Relaxed structures: P63/mmc Ti3AlC2(0001) on Fm-3m Cu(111)

9 cells of Ti3AlC2(0001) on 13 of Cu(111), with [2-1-10] along [3-41]; the film is strained by −1.1% and −1.1% in the plane and +0.7% along its normal. The learned potential PET-MAD placed the film on the substrate, for up to three pairs of terminations. DFT then relaxed up to 6 Å on each side of the interface, with the rest of the substrate held and the rest of the film rigid, and the same atoms of each slab alone.

The interface (18 Al, 36 C, 78 Cu and 54 Ti atoms), relaxed in r2SCAN+rVV10:
186
Lattice="-2.5239 8.7432 0 -6.3098 -6.5574 0 0 0 43.2" pbc="T T F"
Cu -6.309 -3.648 7.188
Cu -3.785 -3.648 7.188
Cu -7.571 -1.462 7.188
Cu -5.047 -1.462 7.188
Cu -2.523 -1.462 7.188
Cu -6.309 0.724 7.188
Cu -3.785 0.724 7.188
Cu -1.261 0.724 7.188
Cu -7.571 2.909 7.188
Cu -5.047 2.909 7.188
Cu -2.523 2.909 7.188
Cu -3.785 5.095 7.188
Cu -2.523 7.281 7.188
Cu -6.31 -5.106 9.216
Cu -5.048 -2.92 9.216
Cu -6.31 -0.734 9.216
Cu -3.786 -0.734 9.216
Cu -1.262 -0.734 9.216
Cu -7.572 1.452 9.216
Cu -5.048 1.452 9.216
Cu -2.524 1.452 9.216
Cu -6.31 3.638 9.216
Cu -3.786 3.638 9.216
Cu -1.262 3.638 9.216
Cu -5.048 5.823 9.216
Cu -2.524 5.823 9.216
Cu -5.043 -4.369 11.248
Cu -6.305 -2.184 11.248
Cu -3.781 -2.184 11.248
Cu -7.567 0.002 11.248
Cu -5.043 0.002 11.248
Cu -2.519 0.002 11.248
Cu -8.829 2.188 11.248
Cu -6.305 2.188 11.248
Cu -3.781 2.188 11.248
Cu -1.257 2.188 11.248
Cu -5.043 4.374 11.248
Cu -2.519 4.374 11.248
Cu -3.781 6.559 11.248
Cu -6.308 -3.633 13.292
Cu -3.795 -3.641 13.289
Cu -7.563 -1.454 13.285
Cu -2.535 -1.452 13.275
Cu -5.059 -1.45 13.297
Cu -6.304 0.744 13.311
Cu -3.788 0.736 13.313
Cu -1.261 0.744 13.284
Cu -7.565 2.934 13.295
Cu -5.041 2.92 13.316
Cu -2.513 2.912 13.3
Cu -3.781 5.097 13.279
Cu -2.518 7.303 13.272
Cu -6.313 -5.062 15.338
Cu -5.061 -2.905 15.345
Cu -3.836 -0.742 15.334
Cu -1.289 -0.704 15.268
Cu -7.58 1.533 15.327
Cu -3.731 3.634 15.34
Cu -1.239 3.653 15.343
Cu -5.048 5.814 15.277
Cu -2.5 5.853 15.27
Cu -6.335 -0.697 15.36
Cu -2.524 1.443 15.365
Cu -5.051 1.48 15.389
Cu -6.289 3.679 15.367
Cu -3.778 6.563 17.225
Cu -5.089 -4.395 17.444
Cu -3.741 -2.37 17.381
Cu -6.243 -2.142 17.446
Cu -2.669 -0.154 17.392
Cu -0.208 0.081 17.36
Cu -7.641 0.216 17.374
Cu -1.311 2.245 17.438
Cu -4.845 4.343 17.401
Cu -2.358 4.519 17.38
Cu -5.134 0.01 17.468
Cu -3.739 2.143 17.483
Cu -6.327 2.296 17.47
Ti -6.377 -3.606 19.682
Ti -4.278 -1.39 19.666
Ti -7.198 -0.701 19.67
Ti -2.171 0.789 19.674
Ti -5.111 1.499 19.674
Ti -8.03 2.222 19.672
Ti -3.028 3.658 19.672
Ti -5.971 4.399 19.669
Ti -3.856 6.598 19.67
C -3.015 -2.633 20.736
C -0.904 -0.446 20.735
C -2.591 5.377 20.734
C -5.117 -4.822 20.757
C -5.952 -1.907 20.753
C -3.848 0.286 20.76
C -6.794 1.002 20.757
C -1.75 2.47 20.759
C -4.7 3.197 20.761
Ti -2.589 -0.934 22.048
Ti -4.275 4.895 22.047
Ti -2.169 7.078 22.044
Ti -4.693 -3.117 22.051
Ti -5.533 -0.204 22.053
Ti -0.485 1.249 22.052
Ti -3.433 1.98 22.057
Ti -6.374 2.708 22.055
Ti -1.331 4.165 22.052
C -6.375 -3.605 23.341
C -4.271 -1.418 23.34
C -7.218 -0.691 23.341
C -2.168 0.766 23.341
C -5.114 1.495 23.344
C -8.058 2.222 23.341
C -3.011 3.683 23.341
C -5.955 4.411 23.34
C -3.851 6.595 23.337
Ti -5.113 -4.819 24.426
Ti -3.01 -2.633 24.426
Ti -5.955 -1.905 24.426
Ti -0.907 -0.447 24.426
Ti -3.851 0.281 24.426
Ti -6.796 1.01 24.426
Ti -1.748 2.467 24.426
Ti -4.693 3.196 24.426
Ti -2.589 5.381 24.426
Al -4.692 -3.119 26.715
Al -2.589 -0.933 26.715
Al -5.533 -0.205 26.715
Al -0.486 1.252 26.715
Al -3.43 1.981 26.715
Al -6.375 2.71 26.715
Al -1.327 4.167 26.715
Al -4.271 4.895 26.715
Al -2.168 7.081 26.715
Ti -5.114 -4.82 29.005
Ti -3.01 -2.634 29.005
Ti -5.955 -1.905 29.005
Ti -0.907 -0.448 29.005
Ti -3.852 0.281 29.005
Ti -6.796 1.009 29.005
Ti -1.748 2.466 29.005
Ti -4.693 3.195 29.005
Ti -2.59 5.381 29.005
C -6.375 -3.606 30.098
C -4.272 -1.42 30.098
C -7.217 -0.691 30.098
C -2.169 0.766 30.098
C -5.113 1.494 30.098
C -8.058 2.223 30.098
C -3.01 3.68 30.098
C -5.955 4.409 30.098
C -3.851 6.595 30.098
Ti -4.694 -3.121 31.392
Ti -2.591 -0.935 31.392
Ti -5.535 -0.206 31.392
Ti -0.487 1.251 31.392
Ti -3.432 1.98 31.392
Ti -6.377 2.708 31.392
Ti -1.329 4.165 31.392
Ti -4.273 4.894 31.392
Ti -2.17 7.08 31.392
C -5.113 -4.821 32.678
C -3.01 -2.636 32.678
C -5.954 -1.907 32.678
C -0.906 -0.45 32.678
C -3.851 0.279 32.678
C -6.796 1.007 32.678
C -1.748 2.465 32.678
C -4.692 3.193 32.678
C -2.589 5.379 32.678
Ti -6.375 -3.606 33.78
Ti -4.271 -1.421 33.78
Ti -7.216 -0.692 33.78
Ti -2.168 0.765 33.78
Ti -5.113 1.494 33.78
Ti -8.057 2.222 33.78
Ti -3.009 3.68 33.78
Ti -5.954 4.408 33.78
Ti -3.851 6.594 33.78
Al -4.688 -3.119 36.028
Al -2.584 -0.934 36.028
Al -5.529 -0.205 36.028
Al -0.481 1.252 36.028
Al -3.426 1.981 36.028
Al -6.37 2.709 36.028
Al -1.322 4.167 36.028
Al -4.267 4.895 36.028
Al -2.164 7.081 36.028

The strained slab of P63/mmc Ti3AlC2(0001) alone (18 Al, 36 C and 54 Ti atoms), relaxed in r2SCAN+rVV10:
108
Lattice="-2.5239 8.7432 0 -6.3098 -6.5574 0 0 0 30.24" pbc="T T F"
Ti -6.376 -3.606 6.964
Ti -4.273 -1.42 6.964
Ti -7.218 -0.692 6.964
Ti -2.17 0.765 6.964
Ti -5.114 1.494 6.964
Ti -8.059 2.223 6.964
Ti -3.011 3.68 6.964
Ti -5.956 4.408 6.964
Ti -3.852 6.594 6.964
C -5.115 -4.823 8.006
C -3.012 -2.637 8.006
C -5.956 -1.909 8.006
C -0.908 -0.452 8.006
C -3.853 0.277 8.006
C -6.798 1.006 8.006
C -1.75 2.463 8.006
C -4.694 3.192 8.006
C -2.591 5.377 8.006
Ti -4.694 -3.123 9.332
Ti -2.591 -0.937 9.333
Ti -5.535 -0.208 9.332
Ti -0.488 1.249 9.333
Ti -3.432 1.978 9.332
Ti -6.377 2.706 9.332
Ti -1.329 4.163 9.332
Ti -4.274 4.892 9.333
Ti -2.17 7.078 9.333
C -6.377 -3.607 10.618
C -4.273 -1.421 10.618
C -7.218 -0.693 10.618
C -2.17 0.764 10.618
C -5.115 1.493 10.618
C -8.059 2.222 10.618
C -3.011 3.679 10.618
C -5.956 4.407 10.618
C -3.853 6.593 10.618
Ti -5.115 -4.822 11.702
Ti -3.011 -2.636 11.702
Ti -5.956 -1.907 11.702
Ti -0.908 -0.45 11.702
Ti -3.853 0.278 11.702
Ti -6.797 1.007 11.702
Ti -1.749 2.464 11.702
Ti -4.694 3.193 11.702
Ti -2.591 5.379 11.702
Al -4.694 -3.122 13.992
Al -2.59 -0.936 13.992
Al -5.535 -0.207 13.992
Al -0.487 1.25 13.992
Al -3.432 1.978 13.992
Al -6.376 2.707 13.992
Al -1.328 4.164 13.992
Al -4.273 4.893 13.992
Al -2.17 7.079 13.992
Ti -5.115 -4.822 16.281
Ti -3.012 -2.636 16.281
Ti -5.957 -1.908 16.281
Ti -0.909 -0.451 16.281
Ti -3.853 0.278 16.281
Ti -6.798 1.007 16.281
Ti -1.75 2.464 16.281
Ti -4.695 3.192 16.281
Ti -2.591 5.378 16.281
C -6.377 -3.608 17.374
C -4.273 -1.423 17.374
C -7.218 -0.694 17.374
C -2.17 0.763 17.374
C -5.115 1.492 17.374
C -8.059 2.22 17.374
C -3.011 3.678 17.374
C -5.956 4.406 17.374
C -3.853 6.592 17.374
Ti -4.696 -3.123 18.668
Ti -2.592 -0.938 18.668
Ti -5.537 -0.209 18.668
Ti -0.489 1.248 18.668
Ti -3.433 1.977 18.668
Ti -6.378 2.705 18.668
Ti -1.33 4.163 18.668
Ti -4.275 4.891 18.668
Ti -2.171 7.077 18.668
C -5.114 -4.824 19.955
C -3.011 -2.638 19.955
C -5.956 -1.91 19.955
C -0.908 -0.452 19.955
C -3.853 0.276 19.955
C -6.797 1.005 19.955
C -1.749 2.462 19.955
C -4.694 3.191 19.955
C -2.591 5.376 19.955
Ti -6.376 -3.609 21.056
Ti -4.273 -1.423 21.056
Ti -7.217 -0.695 21.056
Ti -2.17 0.763 21.056
Ti -5.114 1.491 21.056
Ti -8.059 2.22 21.056
Ti -3.011 3.677 21.056
Ti -5.955 4.406 21.056
Ti -3.852 6.591 21.056
Al -4.689 -3.122 23.305
Al -2.586 -0.936 23.305
Al -5.53 -0.208 23.305
Al -0.482 1.25 23.305
Al -3.427 1.978 23.305
Al -6.372 2.707 23.305
Al -1.324 4.164 23.305
Al -4.268 4.893 23.305
Al -2.165 7.078 23.305

The interface (18 Al, 36 C, 78 Cu and 54 Ti atoms), relaxed in r2SCAN+rVV10:
186
Lattice="-2.5239 8.7432 0 -6.3098 -6.5574 0 0 0 43.2" pbc="T T F"
Cu -6.309 -3.648 7.272
Cu -3.785 -3.648 7.272
Cu -7.571 -1.462 7.272
Cu -5.047 -1.462 7.272
Cu -2.523 -1.462 7.272
Cu -6.309 0.724 7.272
Cu -3.785 0.724 7.272
Cu -1.261 0.724 7.272
Cu -7.571 2.909 7.272
Cu -5.047 2.909 7.272
Cu -2.523 2.909 7.272
Cu -3.785 5.095 7.272
Cu -2.523 7.281 7.272
Cu -6.31 -5.106 9.3
Cu -5.048 -2.92 9.3
Cu -6.31 -0.734 9.3
Cu -3.786 -0.734 9.3
Cu -1.262 -0.734 9.3
Cu -7.572 1.452 9.3
Cu -5.048 1.452 9.3
Cu -2.524 1.452 9.3
Cu -6.31 3.638 9.3
Cu -3.786 3.638 9.3
Cu -1.262 3.638 9.3
Cu -5.048 5.823 9.3
Cu -2.524 5.823 9.3
Cu -5.043 -4.369 11.332
Cu -6.305 -2.184 11.332
Cu -3.781 -2.184 11.332
Cu -7.567 0.002 11.332
Cu -5.043 0.002 11.332
Cu -2.519 0.002 11.332
Cu -8.829 2.188 11.332
Cu -6.305 2.188 11.332
Cu -3.781 2.188 11.332
Cu -1.257 2.188 11.332
Cu -5.043 4.374 11.332
Cu -2.519 4.374 11.332
Cu -3.781 6.559 11.332
Cu -6.303 -3.623 13.367
Cu -3.788 -3.64 13.393
Cu -7.568 -1.46 13.367
Cu -2.532 -1.454 13.362
Cu -5.061 -1.449 13.367
Cu -6.309 0.736 13.398
Cu -3.798 0.747 13.386
Cu -1.259 0.752 13.36
Cu -7.561 2.928 13.388
Cu -5.05 2.92 13.426
Cu -2.527 2.926 13.391
Cu -3.788 5.089 13.385
Cu -2.514 7.286 13.362
Cu -1.259 -0.705 15.336
Cu -6.315 -5.031 15.394
Cu -5.049 -2.878 15.436
Cu -6.336 -0.722 15.438
Cu -3.828 -0.736 15.382
Cu -7.581 1.509 15.428
Cu -2.556 1.46 15.413
Cu -1.258 3.651 15.431
Cu -5.02 5.832 15.413
Cu -2.493 5.824 15.382
Cu -5.089 1.465 15.507
Cu -3.775 3.63 15.501
Cu -6.301 3.69 15.505
Cu -2.565 -0.095 17.345
Cu -0.095 0.123 17.382
Cu -3.674 6.618 17.358
Cu -5.098 -4.297 17.529
Cu -3.683 -2.247 17.475
Cu -5.069 -0.08 17.522
Cu -7.561 0.135 17.491
Cu -1.392 2.173 17.482
Cu -2.459 4.425 17.52
Cu -6.317 -2.178 17.567
Cu -3.848 2.078 17.606
Cu -6.387 2.293 17.618
Cu -4.926 4.394 17.61
Al -6.591 -3.892 19.594
Al -4.711 -1.644 19.593
Al -7.603 -1.111 19.598
Al -2.432 0.717 19.572
Al -5.365 1.223 19.627
Al -8.2 1.739 19.581
Al -3.401 3.436 19.622
Al -6.317 4.01 19.627
Al -4.45 6.198 19.573
Ti -2.934 -1.228 21.848
Ti -5.016 -3.421 21.868
Ti -5.883 -0.508 21.865
Ti -0.802 0.941 21.853
Ti -3.766 1.678 21.877
Ti -6.702 2.395 21.879
Ti -1.659 3.844 21.867
Ti -4.612 4.579 21.878
Ti -2.512 6.756 21.852
C -1.242 -0.758 22.934
C -5.443 -5.126 22.954
C -3.342 -2.932 22.953
C -6.289 -2.214 22.956
C -4.191 -0.026 22.952
C -7.141 0.696 22.955
C -2.075 2.15 22.955
C -5.027 2.885 22.971
C -2.924 5.066 22.954
Ti -6.707 -3.918 24.245
Ti -4.607 -1.728 24.244
Ti -7.554 -1.004 24.245
Ti -2.501 0.453 24.242
Ti -8.395 1.91 24.244
Ti -3.343 3.368 24.25
Ti -6.29 4.1 24.25
Ti -4.187 6.287 24.242
Ti -5.45 1.181 24.25
C -5.028 -3.432 25.537
C -2.924 -1.247 25.537
C -5.869 -0.518 25.537
C -0.821 0.939 25.537
C -3.766 1.668 25.537
C -6.71 2.396 25.537
C -1.663 3.854 25.537
C -4.607 4.582 25.537
C -2.504 6.768 25.537
Ti -5.448 -5.132 26.63
Ti -3.345 -2.946 26.63
Ti -6.289 -2.217 26.63
Ti -1.241 -0.76 26.63
Ti -4.186 -0.032 26.63
Ti -7.131 0.697 26.63
Ti -2.083 2.154 26.63
Ti -5.027 2.883 26.63
Ti -2.924 5.069 26.63
Al -6.71 -3.917 28.92
Al -4.606 -1.731 28.92
Al -7.551 -1.002 28.92
Al -2.503 0.455 28.92
Al -5.448 1.183 28.92
Al -8.392 1.912 28.92
Al -3.344 3.369 28.92
Al -6.289 4.098 28.92
Al -4.186 6.284 28.92
Ti -5.448 -5.13 31.209
Ti -3.344 -2.944 31.209
Ti -6.289 -2.215 31.209
Ti -1.241 -0.758 31.209
Ti -4.186 -0.03 31.209
Ti -7.13 0.699 31.209
Ti -2.082 2.156 31.209
Ti -5.027 2.885 31.209
Ti -2.924 5.07 31.209
C -5.026 -3.43 32.295
C -2.923 -1.244 32.295
C -5.868 -0.515 32.295
C -0.82 0.942 32.295
C -3.764 1.67 32.295
C -6.709 2.399 32.295
C -1.661 3.856 32.295
C -4.606 4.585 32.295
C -2.502 6.77 32.295
Ti -6.711 -3.914 33.583
Ti -4.608 -1.728 33.583
Ti -7.553 -1 33.583
Ti -2.505 0.458 33.583
Ti -5.449 1.186 33.583
Ti -8.394 1.915 33.583
Ti -3.346 3.372 33.583
Ti -6.291 4.101 33.583
Ti -4.187 6.286 33.583
C -5.448 -5.131 34.902
C -3.345 -2.945 34.902
C -6.289 -2.217 34.902
C -1.241 -0.76 34.902
C -4.186 -0.031 34.902
C -7.13 0.698 34.902
C -2.083 2.155 34.902
C -5.027 2.883 34.902
C -2.924 5.069 34.902
Ti -5.028 -3.43 35.971
Ti -2.925 -1.244 35.971
Ti -5.869 -0.515 35.971
Ti -0.822 0.942 35.971
Ti -3.766 1.67 35.971
Ti -6.711 2.399 35.971
Ti -1.663 3.856 35.971
Ti -4.607 4.585 35.971
Ti -2.504 6.771 35.971

The strained slab of P63/mmc Ti3AlC2(0001) alone (18 Al, 36 C and 54 Ti atoms), relaxed in r2SCAN+rVV10:
108
Lattice="-2.5239 8.7432 0 -6.3098 -6.5574 0 0 0 30.24" pbc="T T F"
Al -6.699 -3.928 6.938
Al -4.595 -1.742 6.938
Al -7.54 -1.013 6.938
Al -2.492 0.444 6.937
Al -5.437 1.172 6.938
Al -8.382 1.901 6.938
Al -3.335 3.358 6.938
Al -6.279 4.087 6.937
Al -4.175 6.273 6.938
Ti -5.024 -3.443 9.186
Ti -2.921 -1.257 9.186
Ti -5.866 -0.529 9.186
Ti -0.818 0.928 9.186
Ti -3.762 1.657 9.186
Ti -6.707 2.385 9.186
Ti -1.659 3.843 9.186
Ti -4.604 4.571 9.186
Ti -2.501 6.757 9.186
C -5.444 -5.145 10.285
C -3.341 -2.959 10.285
C -6.286 -2.23 10.286
C -1.238 -0.773 10.285
C -4.182 -0.044 10.286
C -7.127 0.684 10.286
C -2.079 2.142 10.286
C -5.024 2.87 10.286
C -2.92 5.056 10.285
Ti -6.707 -3.928 11.572
Ti -4.603 -1.742 11.573
Ti -7.548 -1.014 11.573
Ti -2.5 0.444 11.573
Ti -5.444 1.172 11.573
Ti -8.389 1.901 11.573
Ti -3.341 3.359 11.572
Ti -6.286 4.087 11.572
Ti -4.183 6.272 11.572
C -5.023 -3.444 12.869
C -2.919 -1.258 12.869
C -5.864 -0.53 12.869
C -0.816 0.928 12.869
C -3.761 1.656 12.869
C -6.705 2.385 12.869
C -1.657 3.842 12.869
C -4.602 4.571 12.869
C -2.499 6.756 12.869
Ti -5.443 -5.143 13.961
Ti -3.34 -2.958 13.961
Ti -6.284 -2.229 13.961
Ti -1.236 -0.772 13.961
Ti -4.181 -0.043 13.961
Ti -7.125 0.685 13.961
Ti -2.078 2.143 13.961
Ti -5.022 2.871 13.961
Ti -2.919 5.057 13.961
Al -6.704 -3.928 16.251
Al -4.601 -1.742 16.251
Al -7.546 -1.014 16.251
Al -2.498 0.443 16.251
Al -5.442 1.172 16.251
Al -8.387 1.901 16.251
Al -3.339 3.358 16.251
Al -6.284 4.086 16.251
Al -4.18 6.272 16.251
Ti -5.442 -5.141 18.54
Ti -3.339 -2.956 18.54
Ti -6.284 -2.227 18.54
Ti -1.236 -0.77 18.54
Ti -4.18 -0.041 18.54
Ti -7.125 0.687 18.54
Ti -2.077 2.145 18.54
Ti -5.022 2.873 18.54
Ti -2.918 5.059 18.54
C -5.021 -3.441 19.626
C -2.918 -1.256 19.626
C -5.862 -0.527 19.626
C -0.815 0.93 19.626
C -3.759 1.659 19.626
C -6.704 2.387 19.626
C -1.656 3.845 19.626
C -4.601 4.573 19.626
C -2.497 6.759 19.626
Ti -6.706 -3.926 20.914
Ti -4.603 -1.74 20.914
Ti -7.548 -1.011 20.914
Ti -2.5 0.446 20.914
Ti -5.444 1.175 20.914
Ti -8.389 1.903 20.914
Ti -3.341 3.361 20.914
Ti -6.286 4.089 20.914
Ti -4.182 6.275 20.914
C -5.443 -5.143 22.233
C -3.339 -2.957 22.233
C -6.284 -2.228 22.233
C -1.236 -0.771 22.233
C -4.181 -0.042 22.233
C -7.125 0.686 22.233
C -2.077 2.143 22.233
C -5.022 2.872 22.233
C -2.919 5.058 22.233
Ti -5.023 -3.441 23.303
Ti -2.92 -1.255 23.303
Ti -5.864 -0.527 23.303
Ti -0.816 0.93 23.303
Ti -3.761 1.659 23.303
Ti -6.705 2.388 23.303
Ti -1.658 3.845 23.303
Ti -4.602 4.573 23.303
Ti -2.499 6.759 23.303
